Relaxed structures from a DFT study of the reaction O-Sn(NMe2)3* + H2O → O-Sn(NMe2)2(OH)* + HNMe2 (co-reactant's ligand exchange; following O-H* + Sn(NMe2)4 → O-Sn(NMe2)3* + HNMe2; the grafted Sn is bonded to one O of the surface) on hydroxylated bixbyite In2O3(111), with 3.4 bridging OH per nm²

They can include metastable forms and reference structures, such as a clean host or a free molecule. Learned potentials proposed many of the starting structures, and made any amorphous part.

A slab (C4H24In48N2O79Sn), relaxed in r2SCAN+rVV10 with the first 49 atoms held:
158
Lattice="14.3236 0 0 -7.1618 12.4046 0 0 0 30" pbc="T T F"
H 4.276 0.312 6.001
H 11.913 3.546 6
H 5.291 8.563 6
H 0.086 6.326 6.257
H -1.729 9.163 6.256
H 1.632 9.319 6.257
O 4.125 0.157 6.938
O 12.12 3.493 6.937
O 5.232 8.755 6.94
O -0.043 6.332 7.211
O 1.694 9.202 7.21
O -1.659 9.272 7.21
O 3.449 5.996 7.622
O -3.696 6.416 7.621
O 0.241 12.394 7.621
O 8.838 3.029 7.812
O 5.363 3.233 7.812
O 7.277 6.14 7.812
O 10.528 0.13 7.859
O 2.008 3.218 7.858
O 8.942 9.052 7.859
In -1.904 5.331 8.169
In 3.492 8.091 8.17
In -1.595 11.385 8.169
In 3.666 1.933 8.328
In 7.031 1.986 8.265
In 10.812 2.209 8.328
In 9.084 5.096 8.264
In 5.364 5.319 8.264
In 7 8.26 8.328
In -0.003 8.269 8.389
In 1.7 5.216 8.525
In -3.497 8.32 8.525
In 1.79 11.269 8.525
In 0.347 2.245 8.673
In -5.394 10.978 8.673
In 5.04 11.583 8.672
O 1.87 0.644 8.817
O 12.826 1.298 8.816
O 6.782 10.46 8.818
O -0.257 4.351 9.133
O 3.517 10.007 9.134
O -3.268 10.448 9.133
O 5.279 0.783 9.196
O 11.002 4.181 9.196
O 5.198 7.437 9.195
O -1.653 7.294 9.305
O 1.667 7.327 9.305
O -0.021 10.185 9.306
O 5.46 4.946 10.323
O 8.722 5.168 10.34
O 7.342 2.204 10.353
O 3.477 2.351 10.51
O 7.45 8.204 10.519
O 10.531 1.828 10.581
O 1.949 4.891 10.68
O -3.906 8.262 10.679
O 1.951 11.662 10.729
O 0.304 2.03 10.834
O -5.561 11.142 10.831
O 5.259 11.645 10.839
In 2.062 0.873 11.145
In 12.552 1.349 11.142
In 5.416 1.289 11.196
In 10.485 4.009 11.221
In 5.569 7.07 11.206
In 6.889 10.177 11.163
In 0.014 4.151 11.294
In -3.588 10.326 11.294
In 3.576 10.34 11.317
In 7.164 4.101 11.374
In 3.82 4.225 11.448
In 1.788 6.934 11.447
In 8.903 6.966 11.449
In -2.063 7.377 11.445
In 0.261 10.498 11.465
In 8.76 1.18 11.622
O -0.283 6.26 11.767
O 1.876 9.036 11.772
O -1.599 9.532 11.759
O -1.908 3.4 11.901
O -3.262 12.385 11.926
O 5.192 9.039 11.956
O 10.839 5.903 12.123
O 3.763 6.434 12.125
O 6.86 0.058 12.172
O 5.567 3.051 12.351
O 6.997 6.011 12.367
O 8.874 3.263 12.453
O 12.734 0.939 13.26
O 1.656 0.998 13.282
O 7.226 10.466 13.271
O 9.03 7.483 13.439
O -3.911 10.177 13.428
O 0.291 3.971 13.472
O 3.31 4.092 13.454
O 3.594 10.68 13.489
O 9.052 0.735 13.739
O 1.493 6.995 13.798
O -1.873 7.614 13.765
In 2.103 9.097 13.933
In -1.819 9.664 13.927
O 0.346 10.215 13.872
In -1.633 3.101 14.046
In -0.337 6.055 13.95
In 5.373 9.428 14.133
In -3.731 12.345 14.077
In -7.116 12.381 14.197
In 3.495 6.08 14.323
In -3.668 6.352 14.307
In 7.129 0.035 14.359
In 10.996 0.217 14.392
In 5.172 3.21 14.416
In 7.275 6.304 14.433
In 8.746 9.291 14.429
In 1.891 2.94 14.47
In 8.931 2.995 14.582
O 10.951 2.344 14.823
O -1.979 5.088 14.791
O 3.774 8.163 14.776
O -1.918 11.558 14.765
O 6.939 2.16 14.855
O 8.956 5.117 14.915
O 5.451 5.267 14.892
O 3.657 1.84 15.043
O 6.923 8.293 15.033
O 5.676 11.317 15.325
O 0.057 1.94 15.386
O -5.439 11.41 15.372
O 2.176 4.801 15.695
O -4.067 8.169 15.664
H 5.26 11.45 16.192
H -0.083 1.943 16.339
H -5.409 11.535 16.326
O 3.445 12.193 16.433
H 2.35 4.777 16.64
H -4.207 8.031 16.605
H -0.23 10.069 16.613
H 1.528 10.368 16.616
N 0.318 12.103 16.68
H 5.952 1.122 16.998
N 9.01 2.817 16.965
H 11.104 3.063 17.042
C 0.569 10.691 17.027
H 6.917 2.977 17.149
H 10.164 4.546 17.201
H -1.712 11.854 17.164
Sn 9.19 0.769 17.263
C 6.257 0.15 17.381
H 7.814 4.482 17.365
C 10.213 3.495 17.495
C 7.812 3.411 17.587
H 0.59 10.544 18.115
H 6.415 0.202 18.465
H 10.259 3.426 18.588
H 7.807 3.277 18.675
O 9.246 0.604 19.235
H 2.727 12.348 19.511

A slab (C4H24In48N2O79Sn), relaxed in r2SCAN+rVV10 with the first 49 atoms held:
158
Lattice="14.3236 0 0 -7.1618 12.4046 0 0 0 30" pbc="T T F"
H 4.276 0.312 6.001
H 11.913 3.546 6
H 5.291 8.563 6
H 0.086 6.326 6.257
H -1.729 9.163 6.256
H 1.632 9.319 6.257
O 4.125 0.157 6.938
O 12.12 3.493 6.937
O 5.232 8.755 6.94
O -0.043 6.332 7.211
O 1.694 9.202 7.21
O -1.659 9.272 7.21
O 3.449 5.996 7.622
O -3.696 6.416 7.621
O 0.241 12.394 7.621
O 8.838 3.029 7.812
O 5.363 3.233 7.812
O 7.277 6.14 7.812
O 10.528 0.13 7.859
O 2.008 3.218 7.858
O 8.942 9.052 7.859
In -1.904 5.331 8.169
In 3.492 8.091 8.17
In -1.595 11.385 8.169
In 3.666 1.933 8.328
In 7.031 1.986 8.265
In 10.812 2.209 8.328
In 9.084 5.096 8.264
In 5.364 5.319 8.264
In 7 8.26 8.328
In -0.003 8.269 8.389
In 1.7 5.216 8.525
In -3.497 8.32 8.525
In 1.79 11.269 8.525
In 0.347 2.245 8.673
In -5.394 10.978 8.673
In 5.04 11.583 8.672
O 1.87 0.644 8.817
O 12.826 1.298 8.816
O 6.782 10.46 8.818
O -0.257 4.351 9.133
O 3.517 10.007 9.134
O -3.268 10.448 9.133
O 5.279 0.783 9.196
O 11.002 4.181 9.196
O 5.198 7.437 9.195
O -1.653 7.294 9.305
O 1.667 7.327 9.305
O -0.021 10.185 9.306
O 7.337 2.227 10.349
O 5.457 4.941 10.327
O 8.724 5.164 10.347
O 3.465 2.35 10.512
O 7.452 8.204 10.514
O 10.534 1.835 10.562
O 1.943 4.889 10.676
O -3.898 8.278 10.684
O 1.965 11.659 10.727
O 0.291 2.027 10.838
O -5.55 11.138 10.831
O 5.258 11.637 10.84
In 12.545 1.341 11.14
In 2.051 0.869 11.165
In 5.39 1.311 11.184
In 10.485 4.018 11.227
In 5.566 7.065 11.206
In 6.897 10.175 11.176
In 0.003 4.152 11.293
In -3.577 10.337 11.31
In 3.582 10.316 11.31
In 7.167 4.106 11.396
In 1.783 6.927 11.45
In 8.907 6.975 11.446
In -2.059 7.394 11.448
In 0.272 10.483 11.439
In 3.809 4.227 11.457
In 8.768 1.197 11.577
O -0.291 6.266 11.757
O 1.863 9.031 11.778
O -1.586 9.543 11.786
O -1.922 3.381 11.931
O 5.198 9.03 11.961
O -3.256 12.393 11.95
O 6.863 0.055 12.088
O 10.847 5.914 12.11
O 3.756 6.424 12.126
O 5.559 3.056 12.357
O 7 6.018 12.365
O 8.892 3.248 12.481
O 12.63 0.917 13.266
O 1.626 0.969 13.284
O 7.236 10.47 13.274
O 0.297 4.003 13.445
O 9.041 7.5 13.428
O 3.277 4.071 13.46
O -3.879 10.188 13.459
O 3.574 10.637 13.476
O 9.05 0.773 13.714
O 1.481 6.999 13.797
O -1.862 7.622 13.78
In -0.347 6.05 13.943
In 2.097 9.081 13.949
O 0.368 10.265 13.91
In -1.798 9.675 13.966
In -1.595 3.066 14.061
In 5.389 9.401 14.15
In -3.746 12.339 14.11
In 7.087 0.074 14.202
In 7.164 12.388 14.242
In 10.941 0.138 14.347
In 3.479 6.06 14.329
In 10.648 6.352 14.292
In 5.123 3.191 14.425
In 7.271 6.288 14.432
In 8.749 9.296 14.442
In 1.837 2.921 14.493
In 8.878 2.962 14.645
O 6.89 2.108 14.796
O -2 5.065 14.756
O 3.777 8.139 14.765
O -1.872 11.594 14.8
O 8.951 5.092 14.851
O 5.444 5.242 14.879
O 3.614 1.832 15.049
O 6.937 8.265 15.031
O 10.994 2.361 15.055
O -0.018 1.953 15.316
O 5.733 11.208 15.36
O -5.439 11.403 15.382
O 2.149 4.801 15.693
O -4.073 8.147 15.661
H 5.135 11.458 16.1
H -0.555 2.078 16.229
H -5.423 11.526 16.337
O 3.564 12.298 16.398
H 2.301 4.79 16.642
H -4.18 8.031 16.61
N 9.023 2.73 16.964
H -1.792 4.364 16.989
Sn 10.885 1.699 17.131
H 7.956 0.916 17.178
H 9.878 4.65 17.209
N 12.882 2.331 17.438
H 6.985 2.377 17.385
H 8.15 4.57 17.544
C 7.96 1.928 17.591
C 9.097 4.032 17.654
C -1.314 3.757 17.763
H -0.251 4.033 17.787
H 13.445 0.453 18.217
C -0.771 1.513 18.457
H 0.298 1.76 18.46
H 8.116 1.862 18.673
H 9.297 3.887 18.722
H -1.743 3.998 18.744
O 10.645 1.349 19.102
H 10.215 0.5 19.239
H 13.145 1.675 19.458
